Relaxed point defects in FeSi (P213)

Each is one defect in a periodic cell, named by the atoms that it adds and removes. Nearby atoms may have rearranged, and its site needn't be the most stable one. Unless it was free, the lattice is the bulk crystal's, which may come from another functional.

Sb in place of one Fe atom (Fe39SbSi40, net moment 1.2 μB), relaxed in r2SCAN:
80
Lattice="-4.4414 8.7839 -0.0699 8.8827 4.392 -0.0349 -4.4414 0.0699 -8.9996" pbc="T T T"
Si -6.024 8.387 -8.689
Sb -4.062 0.503 -8.578
Si 2.329 3.896 -8.554
Si -1.84 4.054 -8.553
Si -1.817 8.428 -8.612
Si 2.621 8.424 -8.557
Fe -3.959 9.36 -8.574
Fe -3.988 4.996 -8.506
Fe 0.415 5.01 -8.508
Fe 0.476 9.281 -8.538
Fe -0.471 11.598 -7.437
Fe -4.872 2.694 -7.282
Fe -0.423 2.779 -7.305
Fe -4.875 7.102 -7.295
Fe -0.463 7.12 -7.316
Si -2.582 10.59 -7.256
Si 1.817 10.642 -7.295
Si -2.589 6.215 -7.227
Si 1.861 6.207 -7.214
Si -2.501 1.923 -7.099
Si -4.798 9.281 -6.39
Si -0.38 9.291 -6.406
Si -4.823 4.831 -6.34
Si -0.375 4.879 -6.308
Fe -7.111 8.388 -6.328
Fe -2.667 8.353 -6.307
Fe 1.742 8.355 -6.284
Fe 1.743 3.943 -6.236
Fe -2.679 3.995 -6.215
Si 4.002 4.792 -6.12
Fe -1.739 10.529 -5.097
Fe 2.68 10.498 -5.12
Si 0.431 11.422 -5.058
Fe -1.727 1.73 -4.983
Fe -1.759 6.138 -5.046
Fe 2.671 6.166 -5.03
Si -4.03 7.047 -5.018
Si 4.859 7.025 -4.999
Si 0.393 7.052 -5.004
Si 0.418 2.656 -4.923
Si 2.619 12.754 -4.198
Si -1.807 4.027 -4.057
Si 2.611 4.029 -4.058
Si -1.824 8.408 -4.117
Si 2.615 8.402 -4.099
Fe -3.939 9.309 -4.114
Fe 0.446 9.32 -4.061
Fe -3.983 4.937 -4.005
Fe 4.918 4.902 -4.005
Fe 0.475 4.958 -4.027
Fe -0.471 2.726 -2.781
Fe 3.962 2.686 -2.797
Si -2.58 6.198 -2.755
Si 1.846 6.223 -2.76
Fe -4.916 7.032 -2.834
Fe -0.477 7.124 -2.826
Fe 3.988 7.094 -2.837
Si 1.818 10.546 -2.773
Si 1.803 1.797 -2.672
Si 6.256 6.221 -2.735
Si -0.528 0.475 -2.102
Si 4.055 4.843 -1.859
Si -0.382 4.87 -1.893
Si 4.01 9.144 -1.868
Si -0.422 9.241 -1.879
Fe 6.186 3.906 -1.794
Fe 1.788 3.983 -1.778
Fe 1.737 8.315 -1.786
Fe -2.667 3.948 -1.741
Fe -2.801 8.288 -1.745
Fe 7.166 6.03 -0.561
Fe -1.743 6.077 -0.554
Fe 2.68 6.091 -0.568
Fe 2.663 10.471 -0.592
Si 4.863 11.118 -0.645
Fe 2.623 1.716 -0.461
Si 4.784 2.594 -0.524
Si 0.321 2.872 -0.533
Si 0.43 6.994 -0.516
Si 4.852 7.009 -0.522

Sb in place of one Si atom (Fe40SbSi39, net moment 0.1 μB), relaxed in r2SCAN:
80
Lattice="-4.4414 8.7839 -0.0699 8.8827 4.392 -0.0349 -4.4414 0.0699 -8.9996" pbc="T T T"
Si 2.622 4.037 -8.572
Si -1.801 4.056 -8.591
Si -6.269 8.437 -8.617
Si -1.821 8.441 -8.61
Si 2.613 8.449 -8.624
Fe -3.984 9.36 -8.556
Fe 0.46 9.362 -8.55
Fe -3.981 0.573 -8.485
Fe -3.975 4.963 -8.547
Fe 0.468 4.955 -8.528
Fe -0.469 11.485 -7.374
Si -2.559 1.824 -7.254
Fe -0.451 2.744 -7.296
Fe -4.922 2.757 -7.345
Si -2.592 6.244 -7.283
Si 1.831 6.228 -7.259
Fe -4.908 7.151 -7.346
Fe -0.457 7.154 -7.333
Si -2.596 10.592 -7.275
Si 1.842 10.623 -7.286
Si 4.007 4.795 -6.382
Si -4.82 4.942 -6.407
Si -0.362 4.903 -6.361
Si -4.803 9.256 -6.378
Si -0.381 9.258 -6.357
Fe 1.735 3.939 -6.26
Fe -2.618 4.034 -6.318
Fe -2.678 8.345 -6.288
Fe -7.136 8.353 -6.292
Fe 1.769 8.365 -6.284
Fe -1.755 6.143 -5.079
Fe 2.606 6.066 -5.078
Fe -1.769 10.522 -5.095
Fe 2.677 10.506 -5.099
Si 0.4 11.42 -5.053
Fe -1.71 1.715 -5.036
Si 0.407 2.644 -4.961
Sb 4.839 7.045 -4.999
Si -4.046 7.062 -5.023
Si 0.397 7.054 -5.015
Si 2.609 3.987 -4.058
Si -1.767 4.062 -4.071
Si -1.823 8.41 -4.106
Si 2.554 8.417 -4.052
Si 2.631 12.781 -4.145
Fe 4.91 4.833 -3.975
Fe 0.454 4.93 -4.018
Fe -3.979 4.995 -3.998
Fe -3.983 9.31 -4.05
Fe 0.439 9.329 -4.045
Fe -0.478 2.704 -2.792
Fe 3.972 2.693 -2.782
Fe -4.908 7.091 -2.823
Fe -0.463 7.092 -2.83
Si 1.834 10.575 -2.773
Si 1.835 1.787 -2.715
Si 6.299 6.128 -2.694
Si -2.59 6.198 -2.732
Si 1.819 6.168 -2.722
Fe 3.926 7.109 -2.739
Si -0.39 9.22 -1.872
Si 4.063 9.242 -1.859
Si -0.378 0.44 -1.798
Fe -2.692 3.911 -1.763
Fe 1.753 3.909 -1.755
Si -0.375 4.834 -1.833
Si 4.06 4.824 -1.817
Fe -2.688 8.319 -1.791
Fe 1.745 8.321 -1.779
Fe 6.203 3.903 -1.741
Fe -1.763 6.092 -0.567
Fe 2.677 6.094 -0.559
Fe 7.125 6.083 -0.551
Fe 2.678 10.48 -0.594
Fe 2.682 1.698 -0.536
Si 0.404 2.603 -0.49
Si 4.841 2.611 -0.476
Si 0.397 7.005 -0.512
Si 4.844 7 -0.493
Si 4.843 11.409 -0.545
